Relaxed structures from a DFT study of these cases:
- the reaction Mo(cht)(CO)3 → Mo(cht)(CO)2* + CO (Mo(cht)(CO)3 = tricarbonyl(cycloheptatriene)molybdenum) on amorphous Al2O3 with 7.2 OH per nm²
- the reaction O-H* + Mo(cht)(CO)3 → O-Mo(CO)3(cht·H)* (Mo(cht)(CO)3 = tricarbonyl(cycloheptatriene)molybdenum) on amorphous Al2O3 with 7.2 OH per nm²
- tricarbonyl(cycloheptatriene)molybdenum adsorbed on amorphous Al2O3 with 7.2 OH per nm²

They can include metastable forms and reference structures, such as a clean host or a free molecule. Learned potentials proposed many of the starting structures, and made any amorphous part.

A slab (Al36C9H22MoO63), relaxed in r2SCAN+rVV10 with the first 52 atoms held:
131
Lattice="10.3634 0 0 -0.0736 10.699 0 0 0 32.5" pbc="T T F"
H 0.559 4.656 6
H 9.607 0.713 6.198
H 5.632 10.403 6.731
O 0.467 5.129 6.828
O 9.748 10.666 6.761
H 9.216 6.821 7.071
O 5.081 10.394 7.52
H 5.85 3.325 7.611
H 1.074 0.032 7.696
O 8.667 6.339 7.703
O 9.895 2.857 7.856
O 7.309 9.059 7.923
O 7.394 1.112 8.008
O 5.21 2.731 8.013
O 2.407 3.369 8.13
Al 9.449 4.684 8.081
Al 1.776 5.05 8.104
O 2.843 6.349 8.106
Al 8.641 10.293 8.097
O 1.708 0.529 8.281
Al 1.059 2.227 8.485
Al 5.694 1.061 8.626
O 7.882 4.029 8.639
O 9.609 8.793 8.656
Al 8.473 2.212 8.85
Al 5.698 9.097 8.78
Al 8.071 7.672 8.858
O 3.776 9.044 9.201
Al 3.864 3.176 9.336
O 0.419 4.942 9.326
O 9.387 0.712 9.424
Al 3.141 7.388 9.432
O 4.031 1.361 9.509
O 6.329 7.542 9.528
Al 2.936 10.63 9.5
O 5.972 10.427 9.972
Al 6.879 4.149 10.114
O 0.801 2.328 10.245
O 5.134 4.168 10.174
Al 10.305 8.272 10.16
O 1.593 7.613 10.329
O 9.011 7.104 10.36
O 7.605 2.534 10.503
O 2.728 4.054 10.619
Al 0.226 0.58 10.739
O 4.096 6.629 10.674
Al 0.954 4.024 10.782
O 1.936 10.629 10.955
O 7.274 5.504 11.122
Al 5.875 6.843 11.183
O 9.971 9.604 11.252
Al 4.009 4.947 11.604
Al 5.906 10.111 11.644
Al 8.881 5.946 11.715
O 10.047 4.551 11.946
Al 8.026 1.812 12.079
Al 1.99 7.268 12.082
O 9.753 1.321 12.217
O 6.385 8.436 12.204
O 4.401 10.532 12.495
O 6.905 0.549 12.574
O 2.475 5.647 12.563
O 5.233 5.976 12.623
O 0.268 7.441 12.664
Al 2.568 10.386 12.681
O 4.52 3.56 12.759
Al 10.096 9.137 12.901
O 2.754 8.526 13.055
O 7.664 3.103 13.196
O 2.323 1.43 13.323
O 8.614 5.966 13.52
O 0.903 10.223 13.519
Al 0.439 1.206 13.693
Al 3.507 2.591 13.835
Al 6.029 3.344 13.763
Al 9.629 4.396 13.797
Al 7.065 8.463 13.894
Al 5.351 0.227 14.038
O 8.814 8.696 13.995
O 0.274 2.916 14.334
Al 2.272 5.346 14.305
Al 5.15 6.125 14.332
Al 9.962 7.027 14.434
O 5.09 1.91 14.497
O 0.554 5.502 14.524
H 1.209 3.261 14.657
O 2.616 3.727 14.803
O 6.614 9.976 14.78
O 6.033 4.69 14.904
O 3.499 6.554 14.878
O 6.483 7.138 14.877
Al 2.858 8.32 14.926
O 3.887 9.986 14.902
O 9.491 0.877 14.962
O 1 8.042 15.154
O 8.662 4.136 15.337
Al 7.592 5.616 15.386
Al 8.09 10.588 15.592
Al 9.149 2.5 15.76
O 8.936 6.802 15.926
H 3.902 10.034 15.875
H 0.838 8.359 16.052
O 7.642 1.52 16.303
H 8.666 7.645 16.345
H 6.835 1.831 16.716
O 3.01 8.607 16.692
O 8.567 9.428 16.805
O 10.12 2.675 17.23
O 7.186 5.351 17.312
H 1.539 5.746 17.311
H 3.123 7.861 17.279
H 0.195 1.91 17.606
H 8.258 9.549 17.704
H 2.257 3.635 18.038
C 8.101 4.879 17.951
C 1.203 5.448 18.297
H -0.044 7.148 18.299
C 1.701 4.197 18.784
Mo 9.617 4.192 18.784
C 0.245 6.29 18.896
C 8.33 2.963 19.637
C 1.422 3.551 19.962
H 1.811 2.545 20.07
C 9.833 6.072 20.064
O 7.537 2.316 20.177
H 9 6.754 20.201
C 9.887 4.929 20.884
C 0.813 4.183 21.189
H 9.116 4.864 21.644
H 1.535 4.857 21.671
H 0.591 3.394 21.908

A slab (Al36C10H22MoO64), relaxed in r2SCAN+rVV10 with the first 52 atoms held:
133
Lattice="10.3634 0 0 -0.0736 10.699 0 0 0 32.5" pbc="T T F"
H 0.559 4.656 6
H 9.607 0.713 6.199
H 5.632 10.403 6.731
O 0.467 5.129 6.829
O 9.748 10.666 6.761
H 9.216 6.821 7.071
O 5.081 10.394 7.52
H 5.85 3.325 7.611
H 1.074 0.032 7.696
O 8.667 6.339 7.703
O 9.895 2.857 7.856
O 7.309 9.059 7.923
O 7.394 1.112 8.008
O 5.21 2.731 8.013
O 2.407 3.369 8.13
Al 9.449 4.684 8.081
Al 1.776 5.05 8.104
O 2.843 6.349 8.106
Al 8.641 10.293 8.097
O 1.708 0.529 8.281
Al 1.059 2.227 8.485
Al 5.694 1.061 8.626
O 7.882 4.029 8.639
O 9.609 8.793 8.656
Al 8.473 2.212 8.85
Al 5.698 9.097 8.78
Al 8.071 7.672 8.858
O 3.776 9.044 9.201
Al 3.864 3.176 9.336
O 0.419 4.942 9.326
O 9.387 0.712 9.424
Al 3.141 7.388 9.432
O 4.031 1.361 9.509
O 6.329 7.542 9.528
Al 2.936 10.63 9.5
O 5.972 10.427 9.972
Al 6.879 4.149 10.114
O 0.801 2.328 10.245
O 5.134 4.168 10.174
Al 10.305 8.272 10.16
O 1.593 7.613 10.329
O 9.011 7.104 10.36
O 7.605 2.534 10.503
O 2.728 4.054 10.619
Al 0.226 0.58 10.739
O 4.096 6.629 10.674
Al 0.954 4.024 10.781
O 1.936 10.629 10.955
O 7.274 5.504 11.122
Al 5.875 6.843 11.183
O 9.971 9.604 11.252
Al 4.009 4.947 11.604
Al 5.891 10.121 11.643
Al 8.887 5.947 11.693
O 10.042 4.562 11.934
Al 8.014 1.816 12.087
Al 2 7.26 12.089
O 9.739 1.313 12.216
O 6.384 8.456 12.205
O 4.4 10.542 12.506
O 6.902 0.543 12.577
O 2.461 5.622 12.565
O 5.244 5.963 12.611
O 0.28 7.418 12.659
Al 2.57 10.386 12.696
O 4.447 3.602 12.842
Al 10.11 9.115 12.887
O 2.762 8.519 13.069
O 7.614 3.13 13.165
O 2.315 1.427 13.344
O 8.612 5.953 13.5
O 0.891 10.215 13.522
Al 0.419 1.197 13.702
Al 6 3.357 13.78
Al 9.652 4.398 13.773
Al 3.492 2.561 13.926
Al 7.09 8.54 13.888
O 8.845 8.621 13.968
Al 5.376 0.232 14.054
O 0.277 2.943 14.221
Al 2.266 5.317 14.308
Al 5.135 6.152 14.314
O 5.11 1.915 14.488
O 0.551 5.518 14.531
Al 9.983 7.061 14.474
H 1.166 3.254 14.616
O 3.487 6.513 14.844
O 6.49 7.168 14.791
O 6.682 10.037 14.816
O 2.59 3.703 14.932
O 6.049 4.734 14.92
O 3.933 9.978 14.907
O 9.475 0.956 14.981
Al 2.899 8.305 14.959
Al 7.636 5.663 15.082
O 1.019 8.045 15.211
O 8.637 4.163 15.308
Al 8.096 10.692 15.716
Al 9.194 2.566 15.828
H 0.768 8.748 15.83
O 8.857 6.752 15.94
H 3.954 10.048 15.881
H 8.593 7.608 16.345
O 7.762 1.594 16.497
O 1.281 10.462 16.596
C 1.791 0.843 16.699
O 3.31 8.472 16.666
O 8.571 9.402 16.776
H 6.93 1.827 16.943
O 0.057 3 17.027
H 3.071 5.285 17.021
H 0.975 6.407 17.075
Mo 2.292 2.623 17.243
C 4.142 2.147 17.347
H 2.969 7.881 17.336
H 10.251 3.887 17.385
O 5.256 1.809 17.526
H 9.135 9.603 17.525
C 2.439 5.063 17.878
C 1.153 5.725 17.899
H 9.577 6.104 18.549
H 4.102 4.179 18.822
C 0.118 5.542 18.761
C 2.165 1.741 18.94
C 3.049 4.411 18.925
O 2.123 1.155 19.941
C 0.051 4.605 19.86
H 9.415 4.308 20.163
C 2.53 4.42 20.34
C 1.083 4.053 20.513
H 2.699 5.433 20.735
H 3.141 3.749 20.944
H 0.868 3.3 21.262
